Relaxed structures: Fm-3m Au(111) on P63/mmc SrAgP(0001)

9 cells of Au(111) on 4 of SrAgP(0001), with [1-10] along [11-20]; the film is strained by +0.8% and +0.8% in the plane and −1.1% along its normal. The learned potential PET-MAD placed the film on the substrate, for up to three pairs of terminations. DFT then relaxed up to 6 Å on each side of the interface, with the rest of the substrate held and the rest of the film rigid, and the same atoms of each slab alone.

The interface (Ag24Au45P24Sr24), relaxed in r2SCAN+rVV10:
117
Lattice="-8.7879 0 0 4.394 -7.6106 0 0 0 50.4" pbc="T T F"
Ag 0.385 -4.852 7.136
Ag -1.812 -1.047 7.136
P 2.133 -6.38 7.755
P -0.064 -2.574 7.755
Sr 2.095 -3.865 9.444
Sr -0.101 -0.06 9.444
Sr 0.096 -7.555 9.538
Sr -2.101 -3.749 9.538
Ag -2.211 -6.35 11.465
Ag 2.224 -6.329 11.548
P -4.377 -5.064 11.504
Ag -4.408 -2.545 11.465
Ag 0.027 -2.523 11.548
P -6.574 -1.258 11.504
P -0.011 -5.08 11.602
P -2.208 -1.274 11.602
Sr -2.197 -3.805 13.589
Sr 2.197 -3.805 13.589
Sr -4.394 0 13.589
Sr 0 0 13.589
P -2.197 -6.342 15.652
P 2.197 -6.342 15.652
Ag -4.394 -5.074 15.652
Ag 0 -5.074 15.652
P -4.394 -2.537 15.652
P 0 -2.537 15.652
Ag -6.591 -1.268 15.652
Ag -2.197 -1.268 15.652
Sr -2.197 -3.805 17.715
Sr 2.197 -3.805 17.715
Sr -4.394 0 17.715
Sr 0 0 17.715
Ag -2.197 -6.342 19.778
Ag 2.197 -6.342 19.778
P -4.394 -5.074 19.778
P 0 -5.074 19.778
Ag -4.394 -2.537 19.778
Ag 0 -2.537 19.778
P -6.591 -1.268 19.778
P -2.197 -1.268 19.778
Sr -2.197 -3.805 21.84
Sr 2.197 -3.805 21.84
Sr -4.394 0 21.84
Sr 0 0 21.84
P -2.197 -6.342 23.903
P 2.197 -6.342 23.903
Ag -4.394 -5.074 23.903
Ag 0 -5.074 23.903
P -4.394 -2.537 23.903
P 0 -2.537 23.903
Ag -6.591 -1.268 23.903
Ag -2.197 -1.268 23.903
Sr -2.197 -3.805 25.966
Sr 2.197 -3.805 25.966
Sr -4.394 0 25.966
Sr 0 0 25.966
Ag 2.212 -6.337 28.037
P -4.397 -5.084 28.006
P 0.014 -5.078 27.982
Ag 0.018 -2.526 28.017
P -6.592 -1.274 28.029
P -2.186 -1.266 27.989
Ag -2.212 -6.351 28.08
Ag -4.412 -2.55 28.085
Sr -2.127 -3.764 30.014
Sr 0.035 -7.593 30.06
Sr 2.108 -3.83 30.162
Sr -0.055 -0.041 30.166
P -4.438 -2.527 31.629
P -2.181 -6.369 31.651
Ag -4.18 -4.948 32.184
Au -0.016 -2.529 32.258
Au -0.215 -5.222 32.375
Au -2.453 -1.394 32.366
Au 2.283 -6.292 32.533
Ag -6.376 -1.136 32.753
Au 1.77 -3.914 33.812
Au -0.33 -0.304 33.832
Au 0.223 -7.477 34.047
Au -2.504 -6.13 34.011
Au -4.353 -2.889 33.999
Au -7.089 -1.581 35.757
Au -2.623 -4.068 35.964
Au 1.854 -6.556 36.068
Au 0.26 -4.058 36.147
Au -1.178 -1.574 36.145
Au -4.074 -6.611 36.213
Au -5.546 -4.064 36.181
Au -1.129 -6.602 36.279
Au -4.072 -1.516 36.288
Au -2.589 -5.778 38.491
Au 0.341 -5.778 38.491
Au 3.27 -5.778 38.491
Au -4.053 -3.241 38.491
Au -1.124 -3.241 38.491
Au 1.805 -3.241 38.491
Au -5.518 -0.704 38.491
Au -2.589 -0.704 38.491
Au 0.341 -0.704 38.491
Au -2.587 -7.471 40.834
Au 0.342 -7.471 40.834
Au 3.271 -7.471 40.834
Au -4.052 -4.934 40.834
Au -1.123 -4.934 40.834
Au 1.807 -4.934 40.834
Au -5.517 -2.397 40.834
Au -2.587 -2.397 40.834
Au 0.342 -2.397 40.834
Au -4.05 -6.622 43.231
Au -1.12 -6.622 43.231
Au 1.809 -6.622 43.231
Au -5.514 -4.085 43.231
Au -2.585 -4.085 43.231
Au 0.344 -4.085 43.231
Au -6.979 -1.548 43.231
Au -4.05 -1.548 43.231
Au -1.12 -1.548 43.231

The strained slab of Fm-3m Au(111) alone (Au45), relaxed in r2SCAN+rVV10:
45
Lattice="-8.7879 0 0 4.394 -7.6106 0 0 0 23.04" pbc="T T F"
Au 0.302 -7.451 6.858
Au 3.232 -7.45 6.859
Au -2.626 -7.45 6.858
Au -4.091 -4.913 6.859
Au -1.161 -4.913 6.858
Au 1.767 -4.914 6.858
Au -5.556 -2.377 6.858
Au -2.626 -2.376 6.859
Au 0.304 -2.376 6.858
Au -4.101 -6.599 9.206
Au -1.171 -6.598 9.206
Au 1.758 -6.599 9.206
Au -5.565 -4.062 9.206
Au -2.636 -4.062 9.206
Au 0.293 -4.061 9.206
Au -7.029 -1.525 9.206
Au -4.1 -1.525 9.206
Au -1.171 -1.525 9.206
Au -2.628 -5.756 11.525
Au 0.301 -5.756 11.525
Au 3.23 -5.756 11.525
Au -4.093 -3.219 11.525
Au -1.164 -3.219 11.525
Au 1.766 -3.219 11.525
Au -5.558 -0.682 11.525
Au -2.628 -0.682 11.525
Au 0.301 -0.682 11.525
Au -2.627 -7.449 13.868
Au 0.302 -7.449 13.868
Au 3.232 -7.449 13.868
Au -4.092 -4.912 13.868
Au -1.162 -4.912 13.868
Au 1.767 -4.912 13.868
Au -5.556 -2.376 13.868
Au -2.627 -2.376 13.868
Au 0.302 -2.376 13.868
Au -4.09 -6.6 16.265
Au -1.16 -6.6 16.265
Au 1.769 -6.6 16.265
Au -5.554 -4.063 16.265
Au -2.625 -4.063 16.265
Au 0.304 -4.063 16.265
Au -7.019 -1.526 16.265
Au -4.09 -1.526 16.265
Au -1.16 -1.526 16.265

The interface (Ag24Au45P24Sr24), relaxed in r2SCAN+rVV10:
117
Lattice="-8.7879 0 0 4.394 -7.6106 0 0 0 50.4" pbc="T T F"
Sr -4.307 -7.558 7.048
Sr -6.504 -3.753 7.048
Ag -0.117 -5.142 8.501
Ag -2.314 -1.337 8.501
P 2.198 -6.341 8.575
P 0.001 -2.536 8.575
Ag -4.31 -5.025 8.789
Ag -6.507 -1.219 8.789
P -2.231 -6.36 8.936
P -4.428 -2.555 8.936
Sr 0.043 -7.587 10.738
Sr -2.154 -3.782 10.738
Sr 2.164 -3.825 10.799
Sr -0.033 -0.02 10.799
Ag -2.197 -6.342 12.827
Ag 2.197 -6.342 12.827
P -4.394 -5.074 12.827
P 0 -5.074 12.827
Ag -4.394 -2.537 12.827
Ag 0 -2.537 12.827
P -6.591 -1.268 12.827
P -2.197 -1.268 12.827
Sr -2.197 -3.805 14.889
Sr 2.197 -3.805 14.889
Sr -4.394 0 14.889
Sr 0 0 14.889
P -2.197 -6.342 16.952
P 2.197 -6.342 16.952
Ag -4.394 -5.074 16.952
Ag 0 -5.074 16.952
P -4.394 -2.537 16.952
P 0 -2.537 16.952
Ag -6.591 -1.268 16.952
Ag -2.197 -1.268 16.952
Sr -2.197 -3.805 19.015
Sr 2.197 -3.805 19.015
Sr -4.394 0 19.015
Sr 0 0 19.015
Ag -2.197 -6.342 21.078
Ag 2.197 -6.342 21.078
P -4.394 -5.074 21.078
P 0 -5.074 21.078
Ag -4.394 -2.537 21.078
Ag 0 -2.537 21.078
P -6.591 -1.268 21.078
P -2.197 -1.268 21.078
Sr -2.197 -3.805 23.141
Sr 2.197 -3.805 23.141
Sr -4.394 0 23.141
Sr 0 0 23.141
P -2.197 -6.342 25.204
P 2.197 -6.342 25.204
Ag -4.394 -5.074 25.204
Ag 0 -5.074 25.204
P -4.394 -2.537 25.204
P 0 -2.537 25.204
Ag -6.591 -1.268 25.204
Ag -2.197 -1.268 25.204
Sr 0.044 -7.597 27.321
Sr -2.153 -3.793 27.322
Sr 2.148 -3.829 27.364
Sr -0.048 -0.02 27.361
P -4.354 -5.07 29.167
P -6.551 -1.262 29.16
Ag -2.28 -6.389 29.347
Ag -4.479 -2.589 29.343
P -2.216 -1.281 29.343
P -0.02 -5.088 29.359
Ag 2.254 -6.24 29.585
Ag 0.058 -2.432 29.58
Sr -2.265 -3.833 31.277
Sr -4.471 -0.061 31.271
Au 4.296 -7.459 33.845
Au -0.113 -4.933 33.817
Au 2.824 -4.899 33.817
Au -4.465 -2.374 33.807
Au 1.379 -2.392 33.817
Au -1.611 -7.462 33.94
Au -1.531 -2.349 33.937
Au 1.424 -7.429 33.954
Au -3.078 -4.963 33.988
Au 1.394 -4.087 36.234
Au -3.002 -6.639 36.312
Au -0.061 -6.613 36.278
Au 2.887 -6.604 36.277
Au -4.481 -4.069 36.277
Au -1.519 -4.086 36.277
Au -5.917 -1.567 36.259
Au -2.999 -1.552 36.285
Au -0.042 -1.548 36.268
Au -4.404 -5.806 38.597
Au -1.475 -5.806 38.597
Au 1.454 -5.806 38.597
Au -5.869 -3.269 38.597
Au -2.939 -3.269 38.597
Au -0.01 -3.269 38.597
Au -7.333 -0.732 38.597
Au -4.404 -0.732 38.597
Au -1.475 -0.732 38.597
Au -4.403 -7.499 40.94
Au -1.473 -7.499 40.94
Au 1.456 -7.499 40.94
Au -5.868 -4.962 40.94
Au -2.938 -4.962 40.94
Au -0.009 -4.962 40.94
Au -7.332 -2.425 40.94
Au -4.403 -2.425 40.94
Au -1.474 -2.425 40.94
Au -2.936 -6.65 43.337
Au -0.007 -6.65 43.337
Au 2.923 -6.65 43.337
Au -4.401 -4.113 43.337
Au -1.471 -4.113 43.337
Au 1.458 -4.113 43.337
Au -5.865 -1.576 43.337
Au -2.936 -1.576 43.337
Au -0.007 -1.576 43.337
